Relaxed surfaces of C3Zr4Hg4 (P-3m1)

Miller indices refer to the conventional cell with roughly a = 3.4 Å, c = 19.7 Å. A slab's termination, or an adsorbate's site, needn't be the most stable one. Unless it was free, the lattice is the bulk crystal's, which may come from another functional.

A (0001) slab (3 C, 4 Hg and 4 Zr atoms), relaxed in r2SCAN:
11
Lattice="3.3713 0 0 -1.6856 2.9196 0 0 0 32.2902" pbc="T T F"
Hg 1.493 0.711 6.994
Hg 1.493 0.711 9.884
Zr 1.493 2.658 12.236
C -0.193 1.684 13.361
Zr 1.493 0.711 14.844
C 1.493 2.658 16.143
Zr -0.193 1.684 17.443
C 1.493 0.711 18.926
Zr 1.493 2.658 20.051
Hg -0.193 1.684 22.403
Hg -0.193 1.684 25.293
